Relaxed surfaces of Mn2AlSi (I4/mmm)

Miller indices refer to the conventional cell with roughly a = 3.8 Å, c = 7.0 Å. A slab's termination, or an adsorbate's site, needn't be the most stable one. Unless it was free, the lattice is the bulk crystal's, which may come from another functional.

A (112) slab with OH added as an adsorbate (Al8HMn16OSi8, net moment 0.7 μB), relaxed in RPBE with the first 16 atoms held:
34
Lattice="5.3489 0 0 0 8.9414 0 0 0 20.7094" pbc="T T F"
Al 2.674 2.996 5.608
Al 2.674 7.466 5.608
Si 0 3.024 5.834
Si 0 7.495 5.834
Mn 1.331 0.762 5.971
Mn 4.018 0.762 5.971
Mn 1.331 5.233 5.971
Mn 4.018 5.233 5.971
Si 2.674 1.307 8.042
Mn 1.344 3.5 8.007
Mn 4.005 3.5 8.007
Si 2.674 5.778 8.042
Mn 1.344 7.971 8.007
Mn 4.005 7.971 8.007
Al 0 1.286 8.078
Al 0 5.757 8.078
Si 0 8.586 10.131
Al 2.675 8.584 10.107
Mn 1.336 1.909 10.183
Mn 4.013 1.91 10.184
Si 0 4.116 10.165
Al 2.674 4.141 10.154
Mn 1.311 6.385 10.248
Mn 4.039 6.384 10.248
Mn 1.35 0.181 12.185
Mn 3.999 0.18 12.184
Mn 1.35 4.587 12.3
Mn 3.998 4.587 12.301
Si 2.675 6.932 12.31
Si 2.675 2.353 12.374
Al 0 2.327 12.531
Al 0 7.033 12.615
O 0.001 5.577 13.766
H 0.006 5.529 14.734
